Relaxed structures from a DFT study of CH2C(O)CHCC(CC)CC adsorbed on Ru(10-11)

They can include metastable forms and reference structures, such as a clean host or a free molecule. Learned potentials proposed many of the starting structures, and made any amorphous part.

A slab (C9H3ORu96), relaxed in rev-vdW-DF2 with the first 48 atoms held:
109
Lattice="12.7002 0 0 -2.2867 12.4927 0 0 0 22.5" pbc="T T F"
Ru -0.196 1.928 6
Ru 6.154 1.928 6
Ru 1.54 4.01 6
Ru 7.89 4.01 6
Ru 3.275 6.092 6
Ru 9.625 6.092 6
Ru -1.339 8.174 6
Ru 5.011 8.174 6
Ru 0.396 10.256 6
Ru 6.746 10.256 6
Ru 2.132 12.338 6
Ru 8.482 12.338 6
Ru 2.401 1.528 6.343
Ru 8.751 1.528 6.343
Ru 4.136 3.61 6.343
Ru 10.486 3.61 6.343
Ru -0.478 5.692 6.343
Ru 5.872 5.692 6.343
Ru 1.257 7.774 6.343
Ru 7.607 7.774 6.343
Ru 2.993 9.856 6.343
Ru 9.343 9.856 6.343
Ru -1.622 11.938 6.343
Ru 4.728 11.938 6.343
Ru 4.419 1.61 8.058
Ru 10.769 1.61 8.058
Ru -0.196 3.692 8.058
Ru 6.154 3.692 8.058
Ru 1.54 5.774 8.058
Ru 7.89 5.774 8.058
Ru 3.275 7.856 8.058
Ru 9.625 7.856 8.058
Ru -1.339 9.939 8.058
Ru 5.011 9.939 8.058
Ru 0.396 12.021 8.058
Ru 6.746 12.021 8.058
Ru 0.665 1.21 8.401
Ru 7.015 1.21 8.401
Ru 2.401 3.292 8.401
Ru 8.751 3.292 8.401
Ru 4.136 5.374 8.401
Ru 10.486 5.374 8.401
Ru -0.478 7.456 8.401
Ru 5.872 7.456 8.401
Ru 1.257 9.539 8.401
Ru 7.607 9.539 8.401
Ru 2.993 11.621 8.401
Ru 9.343 11.621 8.401
Ru 4.413 3.389 10.139
Ru 6.127 5.441 10.136
Ru -0.193 5.467 10.135
Ru 1.519 7.56 10.131
Ru 3.253 9.644 10.106
Ru 9.612 9.614 10.14
Ru 4.981 11.72 10.135
Ru 2.669 1.301 10.152
Ru 9.025 1.299 10.156
Ru 10.762 3.374 10.159
Ru 7.921 7.554 10.16
Ru -1.351 11.712 10.151
Ru 10.509 7.154 10.428
Ru 5.264 0.914 10.479
Ru 11.614 0.892 10.487
Ru 0.653 2.983 10.491
Ru 7.031 2.981 10.472
Ru 2.407 5.077 10.499
Ru 8.721 5.059 10.47
Ru 4.116 7.136 10.474
Ru -0.5 9.235 10.478
Ru 5.877 9.238 10.482
Ru 1.245 11.317 10.471
Ru 7.579 11.299 10.503
Ru 0.973 0.945 12.143
Ru 7.291 0.978 12.137
Ru 2.705 3.034 12.148
Ru 10.83 5.13 12.079
Ru -0.202 7.224 12.123
Ru 6.185 7.19 12.103
Ru 1.522 9.322 12.127
Ru 3.258 11.399 12.128
Ru 9.648 11.353 12.144
Ru 9.103 3.021 12.197
Ru 4.454 5.117 12.302
Ru 7.93 9.221 12.337
Ru 9.888 0.517 12.421
Ru 3.527 0.587 12.434
Ru 5.26 2.648 12.421
Ru 0.694 4.748 12.415
Ru 10.483 8.909 12.431
Ru -0.497 10.992 12.433
Ru 11.683 2.649 12.464
Ru 7.06 4.653 12.505
Ru 2.313 6.803 12.477
Ru 4.092 8.929 12.496
Ru 5.879 11.058 12.484
Ru 8.84 6.743 12.634
C 3.98 7.138 13.476
C 5.828 9.357 13.486
O 10 5.424 13.937
C 5.077 6.419 13.892
C 6.708 8.385 13.892
C 7.556 6.082 14.082
C 9.192 4.366 14.237
C 6.412 6.965 14.195
C 9.775 3.053 14.301
H 10.864 3.059 14.545
C 7.842 4.781 14.579
H 9.23 2.292 14.868
H 7.244 4.243 15.32

A slab (C9H3ORu96), relaxed in rev-vdW-DF2 with the first 48 atoms held:
109
Lattice="12.7002 0 0 -2.2867 12.4927 0 0 0 22.5" pbc="T T F"
Ru -0.196 1.928 6
Ru 6.154 1.928 6
Ru 1.54 4.01 6
Ru 7.89 4.01 6
Ru 3.275 6.092 6
Ru 9.625 6.092 6
Ru -1.339 8.174 6
Ru 5.011 8.174 6
Ru 0.396 10.256 6
Ru 6.746 10.256 6
Ru 2.132 12.338 6
Ru 8.482 12.338 6
Ru 2.401 1.528 6.343
Ru 8.751 1.528 6.343
Ru 4.136 3.61 6.343
Ru 10.486 3.61 6.343
Ru -0.478 5.692 6.343
Ru 5.872 5.692 6.343
Ru 1.257 7.774 6.343
Ru 7.607 7.774 6.343
Ru 2.993 9.856 6.343
Ru 9.343 9.856 6.343
Ru -1.622 11.938 6.343
Ru 4.728 11.938 6.343
Ru 4.419 1.61 8.058
Ru 10.769 1.61 8.058
Ru -0.196 3.692 8.058
Ru 6.154 3.692 8.058
Ru 1.54 5.774 8.058
Ru 7.89 5.774 8.058
Ru 3.275 7.856 8.058
Ru 9.625 7.856 8.058
Ru -1.339 9.939 8.058
Ru 5.011 9.939 8.058
Ru 0.396 12.021 8.058
Ru 6.746 12.021 8.058
Ru 0.665 1.21 8.401
Ru 7.015 1.21 8.401
Ru 2.401 3.292 8.401
Ru 8.751 3.292 8.401
Ru 4.136 5.374 8.401
Ru 10.486 5.374 8.401
Ru -0.478 7.456 8.401
Ru 5.872 7.456 8.401
Ru 1.257 9.539 8.401
Ru 7.607 9.539 8.401
Ru 2.993 11.621 8.401
Ru 9.343 11.621 8.401
Ru 2.684 1.303 10.133
Ru 9.003 1.316 10.094
Ru 4.412 3.381 10.138
Ru 6.137 5.47 10.148
Ru 7.883 7.531 10.124
Ru 10.768 3.386 10.178
Ru -0.206 5.455 10.161
Ru 1.537 7.54 10.153
Ru 3.275 9.63 10.153
Ru 9.629 9.616 10.152
Ru -1.332 11.705 10.152
Ru 5 11.693 10.168
Ru 11.646 0.905 10.434
Ru 7.597 11.286 10.432
Ru 5.28 0.915 10.503
Ru 0.666 2.96 10.492
Ru 7.001 2.971 10.508
Ru 2.392 5.05 10.477
Ru 8.735 5.045 10.495
Ru 4.137 7.15 10.481
Ru 10.472 7.144 10.476
Ru -0.485 9.23 10.467
Ru 5.89 9.22 10.482
Ru 1.25 11.315 10.476
Ru 2.706 3.038 12.14
Ru 4.414 5.14 12.125
Ru -0.159 7.196 12.138
Ru 6.158 7.238 12.149
Ru 1.571 9.273 12.137
Ru 0.962 0.935 12.232
Ru 7.305 0.98 12.211
Ru 9.008 3.07 12.216
Ru 10.776 5.15 12.156
Ru 7.941 9.291 12.218
Ru 3.272 11.381 12.156
Ru 9.912 0.552 12.28
Ru 9.67 11.355 12.27
Ru 3.511 0.571 12.421
Ru 0.66 4.735 12.43
Ru 2.398 6.819 12.431
Ru 8.757 6.866 12.409
Ru 4.13 8.918 12.432
Ru 10.537 8.874 12.435
Ru -0.435 10.954 12.435
Ru 5.271 2.645 12.529
Ru 11.636 2.711 12.531
Ru 7.038 4.812 12.509
Ru 5.81 10.952 12.525
C 11.978 0.684 13.398
C 7.905 10.954 13.391
C 8.351 1.683 13.931
C 10.913 1.341 14.007
C 7.042 11.865 13.98
C 9.529 0.817 14.265
O 5.747 2.919 14.424
C 8.183 3.006 14.398
C 6.86 3.675 14.429
C 6.761 5.076 14.68
H 5.789 5.463 14.99
H 8.938 3.447 15.063
H 7.628 5.597 15.095

A slab (C9H3ORu96), relaxed in rev-vdW-DF2 with the first 48 atoms held:
109
Lattice="12.7002 0 0 -2.2867 12.4927 0 0 0 22.5" pbc="T T F"
Ru -0.196 1.928 6
Ru 6.154 1.928 6
Ru 1.54 4.01 6
Ru 7.89 4.01 6
Ru 3.275 6.092 6
Ru 9.625 6.092 6
Ru -1.339 8.174 6
Ru 5.011 8.174 6
Ru 0.396 10.256 6
Ru 6.746 10.256 6
Ru 2.132 12.338 6
Ru 8.482 12.338 6
Ru 2.401 1.528 6.343
Ru 8.751 1.528 6.343
Ru 4.136 3.61 6.343
Ru 10.486 3.61 6.343
Ru -0.478 5.692 6.343
Ru 5.872 5.692 6.343
Ru 1.257 7.774 6.343
Ru 7.607 7.774 6.343
Ru 2.993 9.856 6.343
Ru 9.343 9.856 6.343
Ru -1.622 11.938 6.343
Ru 4.728 11.938 6.343
Ru 4.419 1.61 8.058
Ru 10.769 1.61 8.058
Ru -0.196 3.692 8.058
Ru 6.154 3.692 8.058
Ru 1.54 5.774 8.058
Ru 7.89 5.774 8.058
Ru 3.275 7.856 8.058
Ru 9.625 7.856 8.058
Ru -1.339 9.939 8.058
Ru 5.011 9.939 8.058
Ru 0.396 12.021 8.058
Ru 6.746 12.021 8.058
Ru 0.665 1.21 8.401
Ru 7.015 1.21 8.401
Ru 2.401 3.292 8.401
Ru 8.751 3.292 8.401
Ru 4.136 5.374 8.401
Ru 10.486 5.374 8.401
Ru -0.478 7.456 8.401
Ru 5.872 7.456 8.401
Ru 1.257 9.539 8.401
Ru 7.607 9.539 8.401
Ru 2.993 11.621 8.401
Ru 9.343 11.621 8.401
Ru 10.779 3.39 10.119
Ru 6.128 5.469 10.118
Ru 9.612 9.631 10.136
Ru 5.013 11.702 10.126
Ru 2.659 1.305 10.171
Ru 9.036 1.257 10.156
Ru 4.407 3.392 10.158
Ru -0.172 5.468 10.155
Ru 1.541 7.544 10.156
Ru 7.87 7.543 10.15
Ru 3.269 9.628 10.157
Ru -1.353 11.721 10.168
Ru 7.59 11.275 10.436
Ru 5.252 0.912 10.488
Ru 11.622 0.915 10.471
Ru 0.657 2.972 10.507
Ru 6.99 2.981 10.457
Ru 2.415 5.067 10.474
Ru 8.731 5.072 10.451
Ru 4.133 7.143 10.489
Ru 10.484 7.158 10.469
Ru 5.853 9.229 10.478
Ru -0.484 9.251 10.485
Ru 1.243 11.318 10.49
Ru 9.055 3.038 12.051
Ru 4.468 5.109 12.145
Ru 10.771 5.175 12.106
Ru -0.16 7.261 12.135
Ru 1.581 9.287 12.142
Ru 7.888 9.277 12.124
Ru 9.609 11.338 12.095
Ru 3.303 11.37 12.132
Ru 0.96 0.93 12.222
Ru 7.316 0.944 12.211
Ru 2.719 3.064 12.158
Ru 6.182 7.168 12.153
Ru 3.579 0.584 12.424
Ru 2.41 6.84 12.428
Ru 8.739 6.855 12.407
Ru 4.147 8.916 12.432
Ru 10.48 8.884 12.409
Ru 5.852 10.999 12.418
Ru 5.272 2.609 12.51
Ru 0.713 4.802 12.532
Ru -0.476 10.942 12.457
Ru 11.667 2.678 12.627
Ru 7.08 4.767 12.569
Ru 9.85 0.535 12.66
C 7.167 2.654 13.387
C -0.787 4.503 13.804
C 8.129 3.51 13.925
O 9.062 12.062 13.94
C 10.579 4.283 13.952
C 10.215 1.929 14.133
C 9.544 3.262 14.177
C 0.922 0.264 14.348
C 12.212 0.539 14.31
C 11.559 1.778 14.644
H -1.118 11.696 14.571
H 1.539 0.965 14.92
H 12.01 2.451 15.38

A slab (C9H3ORu96), relaxed in rev-vdW-DF2 with the first 48 atoms held:
109
Lattice="12.7002 0 0 -2.2867 12.4927 0 0 0 22.5" pbc="T T F"
Ru -0.196 1.928 6
Ru 6.154 1.928 6
Ru 1.54 4.01 6
Ru 7.89 4.01 6
Ru 3.275 6.092 6
Ru 9.625 6.092 6
Ru -1.339 8.174 6
Ru 5.011 8.174 6
Ru 0.396 10.256 6
Ru 6.746 10.256 6
Ru 2.132 12.338 6
Ru 8.482 12.338 6
Ru 2.401 1.528 6.343
Ru 8.751 1.528 6.343
Ru 4.136 3.61 6.343
Ru 10.486 3.61 6.343
Ru -0.478 5.692 6.343
Ru 5.872 5.692 6.343
Ru 1.257 7.774 6.343
Ru 7.607 7.774 6.343
Ru 2.993 9.856 6.343
Ru 9.343 9.856 6.343
Ru -1.622 11.938 6.343
Ru 4.728 11.938 6.343
Ru 4.419 1.61 8.058
Ru 10.769 1.61 8.058
Ru -0.196 3.692 8.058
Ru 6.154 3.692 8.058
Ru 1.54 5.774 8.058
Ru 7.89 5.774 8.058
Ru 3.275 7.856 8.058
Ru 9.625 7.856 8.058
Ru -1.339 9.939 8.058
Ru 5.011 9.939 8.058
Ru 0.396 12.021 8.058
Ru 6.746 12.021 8.058
Ru 0.665 1.21 8.401
Ru 7.015 1.21 8.401
Ru 2.401 3.292 8.401
Ru 8.751 3.292 8.401
Ru 4.136 5.374 8.401
Ru 10.486 5.374 8.401
Ru -0.478 7.456 8.401
Ru 5.872 7.456 8.401
Ru 1.257 9.539 8.401
Ru 7.607 9.539 8.401
Ru 2.993 11.621 8.401
Ru 9.343 11.621 8.401
Ru 2.692 1.307 10.133
Ru 9.011 1.318 10.078
Ru 10.751 3.383 10.119
Ru -0.207 5.456 10.147
Ru 1.532 7.547 10.144
Ru 7.889 7.537 10.131
Ru 5.005 11.718 10.145
Ru 4.406 3.381 10.164
Ru 6.146 5.468 10.159
Ru 3.268 9.63 10.154
Ru 9.617 9.594 10.162
Ru -1.334 11.693 10.155
Ru 10.475 7.11 10.42
Ru 5.263 0.893 10.487
Ru 11.619 0.892 10.475
Ru 0.658 2.987 10.497
Ru 6.99 2.986 10.476
Ru 2.376 5.042 10.51
Ru 8.747 5.057 10.477
Ru 4.134 7.149 10.487
Ru -0.495 9.231 10.467
Ru 5.875 9.242 10.502
Ru 1.256 11.333 10.462
Ru 7.604 11.312 10.479
Ru 0.962 0.985 12.112
Ru 7.315 0.963 12.134
Ru 9.077 3.041 12.137
Ru 4.446 5.134 12.141
Ru 10.787 5.117 12.133
Ru -0.172 7.205 12.12
Ru 6.177 7.202 12.148
Ru 1.567 9.302 12.138
Ru 3.305 11.359 12.144
Ru 2.696 3.036 12.199
Ru 7.88 9.288 12.234
Ru 9.687 11.344 12.227
Ru 3.575 0.56 12.425
Ru 5.319 2.667 12.43
Ru 7.023 4.743 12.427
Ru 8.739 6.816 12.406
Ru 2.408 6.856 12.414
Ru 4.119 8.905 12.429
Ru 9.803 0.649 12.486
Ru 0.692 4.783 12.511
Ru 10.52 8.72 12.517
Ru 5.853 10.953 12.503
Ru 11.618 2.64 12.572
Ru -0.401 11.011 12.553
C 7.75 11.009 13.416
C 0.016 1.282 13.873
C 10.81 10.018 13.855
C 8.494 12.09 13.909
C -1.834 11.344 14.096
C 9.893 12.424 14.149
C 2.53 2.979 14.365
C 1.154 3.475 14.393
C -0.006 2.549 14.505
O 0.921 4.762 14.551
H 2.661 1.969 14.773
H 3.245 3.706 14.771
H 12.026 2.763 15.352
